Relaxed structures: R-3m Bi4Se3(0001) on P63/mmc Ru(0001)

3 cells of Bi4Se3(0001) on 7 of Ru(0001), with [10-10] along [5-4-10]; the film is strained by −3.5% and −3.5% in the plane and +6.1% along its normal. The learned potential PET-MAD placed the film on the substrate, for up to three pairs of terminations. DFT then relaxed up to 6 Å on each side of the interface, with the rest of the substrate held and the rest of the film rigid, and the same atoms of each slab alone.

The interface (12 Bi, 42 Ru and 9 Se atoms), relaxed in r2SCAN+rVV10:
63
Lattice="-1.3496 7.0126 0 -5.3983 -4.6751 0 0 0 38.4" pbc="T T F"
Ru -5.397 -3.118 6.974
Ru -4.048 -0.78 6.974
Ru -1.349 -0.78 6.974
Ru -5.397 1.557 6.974
Ru -2.698 1.557 6.974
Ru -4.048 3.895 6.974
Ru -1.349 3.895 6.974
Ru -5.398 -1.558 9.027
Ru -2.699 -1.558 9.027
Ru -4.049 0.779 9.027
Ru -1.349 0.78 9.027
Ru -5.398 3.117 9.027
Ru -2.699 3.117 9.027
Ru -1.349 5.455 9.027
Ru -5.399 -3.118 11.178
Ru -4.049 -0.78 11.178
Ru -1.35 -0.78 11.178
Ru -5.399 1.557 11.178
Ru -2.7 1.557 11.178
Ru -4.049 3.895 11.178
Ru -1.35 3.895 11.178
Ru -5.401 -1.56 13.309
Ru -2.706 -1.562 13.331
Ru -4.052 0.778 13.32
Ru -1.346 0.777 13.317
Ru -5.402 3.116 13.312
Ru -2.697 3.116 13.338
Ru -1.346 5.449 13.336
Ru -5.391 -3.106 15.435
Ru -4.065 -0.771 15.436
Ru -2.698 1.544 15.433
Ru -5.383 1.568 15.443
Ru -1.349 -0.789 15.454
Ru -4.042 3.898 15.457
Ru -1.353 3.891 15.465
Ru -5.373 -1.547 17.492
Ru -2.699 -1.55 17.505
Ru -4.035 0.776 17.502
Ru -1.334 0.783 17.456
Ru -5.403 3.11 17.477
Ru -1.351 5.465 17.532
Ru -2.686 3.124 17.572
Se -2.539 1.497 19.484
Se -6.01 2.028 19.655
Se -4.469 -1.499 19.831
Bi -2.838 4.659 19.849
Bi -0.439 1.484 21.64
Bi -4.452 0.684 21.66
Se -4.94 3.107 23.341
Se -2.253 -0.111 23.434
Se -0.907 3.873 23.369
Bi -4.045 -1.609 25.287
Bi -2.696 2.287 25.287
Bi -1.346 6.183 25.287
Se -4.498 0.729 26.866
Se -0.449 1.508 26.866
Se -3.148 4.625 26.866
Bi -2.255 -0.042 29.669
Bi -4.954 3.075 29.669
Bi -0.905 3.854 29.669
Bi -4.055 -1.6 31.496
Bi -2.705 2.296 31.496
Bi -1.356 6.192 31.496

The strained slab of R-3m Bi4Se3(0001) alone (12 Bi and 9 Se atoms), relaxed in r2SCAN+rVV10:
21
Lattice="-1.3496 7.0126 0 -5.3983 -4.6751 0 0 0 25.6" pbc="T T F"
Se -3.935 -1.58 6.996
Se -2.585 2.316 6.995
Se -1.235 6.212 6.995
Bi -4.38 0.757 8.541
Bi -0.331 1.535 8.541
Bi -3.03 4.652 8.541
Se -2.134 -0.022 10.496
Se -4.833 3.094 10.496
Se -0.784 3.873 10.496
Bi -3.93 -1.582 12.402
Bi -2.581 2.314 12.402
Bi -1.231 6.209 12.402
Se -4.383 0.755 13.981
Se -0.334 1.534 13.981
Se -3.033 4.651 13.981
Bi -2.139 -0.015 16.784
Bi -4.839 3.101 16.784
Bi -0.79 3.88 16.784
Bi -3.94 -1.574 18.611
Bi -2.59 2.322 18.611
Bi -1.24 6.218 18.611

The interface (12 Bi, 42 Ru and 9 Se atoms), relaxed in r2SCAN+rVV10:
63
Lattice="-1.3496 7.0126 0 -5.3983 -4.6751 0 0 0 38.4" pbc="T T F"
Ru -5.397 -3.118 6.846
Ru -4.048 -0.78 6.846
Ru -1.349 -0.78 6.846
Ru -5.397 1.557 6.846
Ru -2.698 1.557 6.846
Ru -4.048 3.895 6.846
Ru -1.349 3.895 6.846
Ru -5.398 -1.558 8.898
Ru -2.699 -1.558 8.898
Ru -4.049 0.779 8.898
Ru -1.349 0.78 8.898
Ru -5.398 3.117 8.898
Ru -2.699 3.117 8.898
Ru -1.349 5.455 8.898
Ru -5.399 -3.118 11.049
Ru -4.049 -0.78 11.049
Ru -1.35 -0.78 11.049
Ru -5.399 1.557 11.049
Ru -2.7 1.557 11.049
Ru -4.049 3.895 11.049
Ru -1.35 3.895 11.049
Ru -5.401 -1.558 13.199
Ru -2.701 -1.559 13.201
Ru -4.051 0.78 13.194
Ru -1.355 0.779 13.201
Ru -5.402 3.116 13.194
Ru -2.703 3.118 13.194
Ru -1.353 5.458 13.201
Ru -5.398 -3.119 15.315
Ru -4.047 -0.772 15.318
Ru -1.353 -0.777 15.337
Ru -5.394 1.562 15.316
Ru -2.705 1.564 15.318
Ru -4.052 3.895 15.317
Ru -1.355 3.899 15.316
Ru -5.399 -1.555 17.375
Ru -2.705 -1.549 17.372
Ru -4.049 0.779 17.373
Ru -1.346 0.789 17.367
Ru -5.403 3.125 17.371
Ru -2.693 3.125 17.37
Ru -1.35 5.454 17.366
Bi -1.319 -0.758 19.747
Bi -4.036 2.355 19.798
Bi -5.381 -1.539 20.096
Bi -3.003 -2.304 21.8
Bi -5.872 0.902 21.817
Bi -1.84 1.468 21.816
Se -4.917 -3.855 24.538
Se -3.58 0.023 24.542
Se -2.206 3.916 24.537
Bi -5.364 -1.531 26.149
Bi -1.316 -0.752 26.149
Bi -4.015 2.365 26.149
Se -3.119 -2.31 28.038
Se -5.818 0.807 28.038
Se -1.769 1.586 28.038
Bi -4.918 -3.868 30.009
Bi -3.568 0.028 30.009
Bi -2.219 3.923 30.009
Se -5.367 -1.529 31.56
Se -1.319 -0.75 31.56
Se -4.018 2.367 31.56

The strained slab of R-3m Bi4Se3(0001) alone (12 Bi and 9 Se atoms), relaxed in r2SCAN+rVV10:
21
Lattice="-1.3496 7.0126 0 -5.3983 -4.6751 0 0 0 25.6" pbc="T T F"
Bi -5.379 -1.515 6.994
Bi -1.33 -0.736 6.994
Bi -4.029 2.381 6.995
Bi -3.109 -2.301 8.795
Bi -5.809 0.815 8.795
Bi -1.76 1.594 8.795
Se -4.92 -3.86 11.614
Se -3.57 0.036 11.614
Se -2.221 3.932 11.614
Bi -5.364 -1.524 13.201
Bi -1.316 -0.745 13.201
Bi -4.015 2.372 13.201
Se -3.119 -2.303 15.089
Se -5.818 0.814 15.089
Se -1.769 1.593 15.089
Bi -4.918 -3.861 17.06
Bi -3.569 0.035 17.06
Bi -2.219 3.931 17.06
Se -5.367 -1.522 18.611
Se -1.319 -0.743 18.611
Se -4.018 2.374 18.611
